Relaxed structures: amorphous Co63B32Ni5

A learned potential made each cell by melting and quenching, and DFT then relaxed it at 0 K.

A cell of the glass, with its volume free (B32Co62Ni5), relaxed in r2SCAN:
99
Lattice="9.6174 0 0 0 9.6174 0 0 0 9.6174" pbc="T T T"
Ni 8.118 1.37 0.001
B 8.845 3.208 0.136
Co 6.879 3.706 0.142
Co 4.33 9.092 0.349
B 0.592 0.441 0.357
Co 0.144 6.539 0.5
Co 4.985 1.877 0.588
Ni 5.019 5.302 0.712
Co 1.716 8.372 0.7
Co 7.238 6.423 0.753
Co 8.703 8.643 0.796
Co 2.462 1.152 0.919
Co 3.219 3.482 1.023
B 5.558 7.602 1.067
Co 6.623 0.175 1.48
Ni 0.329 2.305 1.527
Co 8.831 4.582 1.569
Co 1.787 5.086 1.611
Co 3.58 7.01 1.732
B 8.597 0.878 1.928
B 6.836 4.709 1.88
B 3.079 9.147 2.113
Co 7.438 2.517 2.236
B 0.32 7.794 2.165
B 6.814 8.002 2.31
B 5.658 1.584 2.533
Co 5.257 3.584 2.462
B 3.918 5.198 2.628
Co 1.095 0.221 2.667
B 1.975 2.308 2.666
B 2.012 7.827 2.727
Co 5.821 6.211 2.819
Co 8.294 6.726 2.835
Co 3.741 1.356 2.929
B 0.244 5.603 2.948
Co 4.933 8.738 2.9
Co 8.392 9.044 3.164
Ni 0.713 3.734 3.485
Co 3.145 3.647 3.731
Co 7.716 4.487 3.67
Co 2.06 5.849 3.737
Co 9.058 1.691 3.918
Co 6.645 0.822 4.117
Co 0.592 7.851 4.162
B 5.059 2.471 4.255
Co 4.023 6.728 4.346
Co 2.826 8.908 4.284
B 7.249 2.777 4.401
Co 6.695 7.951 4.427
B 0.537 0.195 4.572
B 7.029 6.078 4.63
Co 5.268 4.573 4.661
Co 1.972 1.665 4.794
B 4.819 8.43 4.943
Co 9.258 5.841 4.953
Co 4.496 0.748 5.192
Co 9.101 3.495 5.513
B 7.908 1.664 5.633
Co 8.493 9.21 5.566
Co 1.757 4.267 5.667
Co 1.833 6.682 5.908
Co 6.163 2.536 6.107
Ni 3.766 2.921 6.062
Co 7.295 4.773 6.085
Co 5.522 6.598 6.182
Co 1.328 9.08 6.229
B 0.02 7.532 6.268
B 2.999 0.684 6.415
Co 0.096 1.459 6.469
Co 6.011 8.897 6.559
B 5.32 4.469 6.667
Co 7.727 7.222 6.657
Co 3.636 8.291 6.719
Co 3.607 5.483 6.881
B 2.024 2.014 7.021
B 0.681 3.422 7.213
Co 7.376 0.818 7.407
Co 9.29 5.572 7.372
B 1.636 5.355 7.561
B 6.503 3.764 7.705
Co 4.661 1.016 7.775
Co 8.352 3.128 7.814
Co 2.542 3.63 8.036
Co 1.276 7.383 8.075
Co 9.275 9.149 8.119
Co 6.676 5.678 8.206
Co 2.359 0.186 8.303
B 6.274 2.202 8.453
Co 4.724 3.748 8.535
Co 4.794 7.033 8.557
Co 0.786 1.987 8.728
B 8.386 7.041 8.68
B 3.044 7.948 8.837
Co 6.758 8.326 8.874
B 3.251 2.027 8.975
B 6.163 0.577 9.145
Co 0.736 4.389 9.211
B 8.438 5.073 9.227
Co 2.825 5.832 9.254

A cell of the glass, with its volume free (B32Co64Ni5), relaxed in r2SCAN:
101
Lattice="9.6985 0 0 0 9.6985 0 0 0 9.6985" pbc="T T T"
Co 2.732 0.256 0.07
B 1.587 1.85 0.086
B 1.036 8.399 0.345
Co 4.99 6.471 0.406
Co 6.774 8.359 0.433
Co 7.233 2.784 0.944
Co 1.103 3.641 0.982
B 8.407 0.741 1.175
B 4.176 1.062 1.339
Co 1.525 5.93 1.327
Ni 4.378 8.713 1.369
Co 0.719 0.433 1.461
Co 8.864 5.123 1.451
B 7.126 6.713 1.492
B 3.429 6.835 1.541
Co 3.709 4.697 1.591
Co 6.272 4.843 1.639
Co 9.115 7.764 1.662
Co 6.353 0.523 1.806
Co 5.099 2.809 1.775
Co 2.524 2.173 2.088
Co 2.021 8.194 2.105
B 2.937 0.203 2.255
Co 9.134 2.454 2.256
B 7.251 8.129 2.595
Co 5.419 7.096 2.731
B 7.635 3.86 2.86
Co 8.499 0.147 2.996
Co 1.96 4.354 3.245
B 3.903 3.444 3.318
Co 7.732 5.992 3.288
B 0.389 8.677 3.284
Co 4.296 1.244 3.438
Ni 6.815 2.054 3.536
Ni 3.038 6.439 3.471
Co 0.447 6.54 3.45
B 1.031 2.595 3.586
Co 5.264 4.916 3.736
Co 1.573 0.57 3.811
Co 9.411 4.291 3.824
Co 3.811 8.688 3.926
Co 6.193 9.235 4.001
B 1.82 8.005 4.174
B 2.74 2.573 4.252
Ni 8.448 8.055 4.476
B 7.753 0.448 4.75
Co 9.09 2.021 4.653
Co 7.104 4.014 4.883
Co 6.325 6.818 4.918
B 4.314 6.621 5.073
B 4.834 0.595 5.216
Co 4.841 2.798 5.16
Co 3.305 4.717 5.179
Co 8.499 5.929 5.549
B 2.988 7.818 5.547
Co 1.33 3.32 5.623
Co 1.41 6.306 5.571
B 9.003 3.939 5.732
B 0.819 1.24 5.865
Co 2.853 1.297 5.873
B 7.128 8.638 5.882
Co 1.268 8.876 5.885
Co 6.901 1.752 5.986
Co 5.012 8.495 6.1
Co 8.838 0.184 6.297
Co 5.328 5.042 6.343
Co 9.216 7.691 6.949
B 5.707 3.149 7.01
B 2.294 4.82 6.957
Co 3.532 6.582 7.028
Ni 9.173 2.529 7.088
Co 4.881 1.142 7.182
Co 3.651 3.313 7.219
Co 7.421 4.41 7.224
Co 0.263 5.003 7.241
Co 6.646 6.967 7.205
Co 3.04 9.054 7.453
B 8.372 6.059 7.774
Co 6.878 9.352 7.782
Co 1.065 0.771 7.866
B 1.727 6.288 7.902
B 8.427 0.931 8.02
B 2.995 1.457 8.05
B 5.125 5.988 8.186
B 1.151 8.384 8.165
Co 6.975 2.311 8.334
Co 1.521 3.191 8.262
Co 4.898 8.182 8.514
B 7.933 7.599 8.632
Co 5.451 4.09 8.974
Co 3.162 5.05 8.965
Co 8.803 4.092 9.124
Co 0.098 6.723 9.123
B 1.06 4.978 9.208
Co 9.06 9.105 9.19
Co 2.652 7.421 9.331
Co 5.286 0.83 9.428
Co 7.173 5.873 9.354
B 7.36 0.708 9.532
Co 9.3 1.902 9.516
Co 3.568 2.658 9.613

A cell of the glass, with its volume free (B32Co62Ni5), relaxed in r2SCAN:
99
Lattice="9.6231 0 0 0 9.6231 0 0 0 9.6231" pbc="T T T"
B 4.252 6.666 0.104
B 8.339 1.71 0.345
B 9.147 4.624 0.277
B 8.167 7.508 0.543
Co 7.436 3.545 0.632
Co 4.876 0.442 0.686
Co 3.282 4.934 0.72
Co 5.633 5.119 0.673
Co 6.026 7.588 0.741
Co 7.435 9.543 0.672
Co 0.342 2.694 0.834
B 2.289 3.265 0.817
Co 2.343 1.236 0.881
B 6.274 1.961 1.142
Co 2.918 8.468 1.097
Co 0.496 7.448 1.211
Co 0.156 0.229 1.277
Co 4.324 2.84 1.435
Co 0.991 4.955 1.61
Co 7.96 5.796 1.554
B 2.284 6.504 1.579
Co 4.236 6.637 2.193
B 6.065 9.107 2.179
Co 8.029 1.911 2.299
B 4.492 4.619 2.325
B 6.121 5.916 2.402
B 3.608 1.327 2.548
Co 7.941 8.044 2.544
B 0.48 1.766 2.707
Co 2.107 2.839 2.806
Co 8.828 4.062 2.766
Co 6.413 3.867 2.858
B 7.37 0.264 3.033
Co 5.623 1.406 3
B 5.819 7.556 3.015
Co 4.211 8.996 3.019
Co 1.923 0.231 3.066
B 0.365 8.289 3.19
Co 2.604 5.195 3.3
Co 0.096 6.291 3.334
Co 2.229 7.484 3.405
Co 9.192 0.336 3.714
Co 4.242 3.447 3.916
B 4.904 5.332 3.905
B 9.045 2.494 4.12
Co 6.922 6.191 4.174
Co 6.23 8.959 4.409
Co 0.677 4.133 4.614
Co 4.438 7.129 4.646
Co 3.61 1.197 4.656
Co 7.376 1.471 4.701
B 5.83 2.759 4.777
B 3.095 8.786 4.753
Co 1.232 1.689 4.901
B 2.537 3.277 4.911
B 8.806 5.586 4.854
Co 7.741 3.929 5.004
Ni 8.535 7.932 4.957
Co 1.168 8.857 5.182
B 5.492 1.106 5.636
Co 3.018 5.243 5.587
B 9.016 0.278 5.722
Co 0.77 6.409 5.773
Co 5.541 4.97 5.898
Co 4.449 9.023 6.184
Co 9.09 2.245 6.258
Co 6.279 7.571 6.27
Co 4.082 2.945 6.351
B 9.296 4.451 6.422
Ni 6.597 2.588 6.625
Co 8.004 6.11 6.597
B 4.407 6.78 6.618
Co 7.189 0.16 6.753
Co 1.604 3.512 6.766
Co 2.549 7.6 6.797
Co 2.197 1.005 7.124
B 7.443 4.311 7.123
Co 9.534 8.497 7.112
B 1.678 5.579 7.359
Co 4.778 1.063 7.727
Co 3.606 5.101 7.878
Co 5.593 6.381 8.182
B 1.112 2.354 8.345
Co 8.858 3.381 8.269
Co 5.652 3.914 8.257
Ni 7.513 7.932 8.341
Co 9.326 0.914 8.425
Co 0.062 6.521 8.379
Co 4.171 8.344 8.544
Ni 6.874 1.616 8.721
Co 3.244 2.754 8.715
B 6.06 9.255 8.657
Co 7.599 5.465 8.845
B 3.251 0.542 8.923
Co 1.593 8.972 8.856
Ni 1.338 4.392 8.961
Co 2.279 6.721 9.12
B 9.255 8.566 9.271
B 5.152 2.339 9.367

A cell of the glass, with its volume free (B32Co64Ni5), relaxed in r2SCAN:
101
Lattice="9.7054 0 0 0 9.7054 0 0 0 9.7054" pbc="T T T"
B 3.155 3.497 0.339
Co 5.874 7.832 0.369
Co 6.756 2.251 0.533
Co 5.336 4.215 0.503
B 6.546 5.913 0.509
B 1.262 6.059 0.577
B 3.833 7.604 0.551
Co 0.43 8.043 0.56
Co 1.562 2.059 0.664
B 7.362 9.095 0.82
Co 2.599 9.332 0.879
Co 3.087 5.282 1.162
Co 5.312 0.31 1.257
Ni 7.855 4.549 1.266
B 4.874 6.254 1.331
Co 0.643 4.361 1.611
Co 7.901 7.111 1.553
B 0.014 6.385 1.679
B 7.637 0.789 1.795
Co 0.361 0.326 1.934
Co 8.872 2.417 1.916
B 2.438 3.314 1.947
B 6.37 3.569 2.19
Co 2.042 7.207 2.191
Co 3.487 1.42 2.339
Co 4.277 8.104 2.414
Co 4.333 3.597 2.573
Co 6.276 5.641 2.75
Co 6.778 8.874 2.794
Co 6.113 1.785 3.03
Co 1.24 2.15 3.201
Co 9.549 8.056 3.156
Ni 8.934 5.613 3.276
Co 4.045 5.867 3.36
Co 2.23 9.371 3.417
Co 2.133 4.467 3.53
B 0.024 3.779 3.633
B 7.586 7.135 3.605
Co 8.274 0.734 3.726
Ni 7.685 3.651 3.709
Co 4.552 0.115 3.959
B 0.448 0.293 4.014
Co 1.353 6.416 4.319
Co 5.658 7.592 4.401
B 6.515 0.263 4.629
Co 5.439 3.989 4.609
Co 3.226 7.605 4.607
Co 3.233 2.56 4.695
B 7.132 2.032 4.773
B 1.262 3.31 4.894
B 9.141 6.816 4.899
Co 9.2 2.409 5.178
Co 7.227 5.858 5.241
B 5.04 5.96 5.232
Co 7.888 8.458 5.23
Co 0.837 8.467 5.477
B 9.26 0.396 5.559
Co 1.496 1.203 5.586
Co 5.312 1.687 5.607
Co 9.523 4.809 5.578
Co 3.309 4.993 5.686
Co 3.319 9.448 5.923
Co 7.285 3.457 6.216
B 4.364 3.315 6.315
Ni 5.689 9.077 6.301
B 6.057 7.037 6.418
Co 7.556 1.018 6.512
Co 1.647 3.574 6.788
Co 1.513 6.36 6.753
Co 4.007 7.225 6.789
Co 5.532 4.98 6.907
Co 8.893 6.904 6.888
B 8.12 5.084 7.115
Co 3.271 1.715 7.177
B 7.318 8.308 7.223
Co 9.23 9.278 7.403
B 4.974 0.797 7.45
B 0.169 4.869 7.543
B 3.089 5.671 7.726
Co 1.835 9.007 7.72
Co 0.624 1.615 7.904
Co 5.782 2.558 7.883
B 5.598 7.862 8.032
Co 3.812 3.927 8.157
Co 6.91 6.375 8.227
B 7.817 1.993 8.309
B 0.461 7.534 8.271
Ni 6.487 0.16 8.607
B 2.286 2.716 8.63
Co 4.098 9.101 8.625
Co 7.282 4.104 8.657
B 2.397 0.87 8.889
Co 1.62 4.658 8.92
Co 4.615 6.139 8.957
Co 2.386 7.102 9.019
Co 8.172 8.082 9.03
Co 9.143 5.82 9.232
Co 9.273 3.222 9.356
B 0.867 0.221 9.516
Co 4.159 1.782 9.56
Co 8.659 0.724 9.674
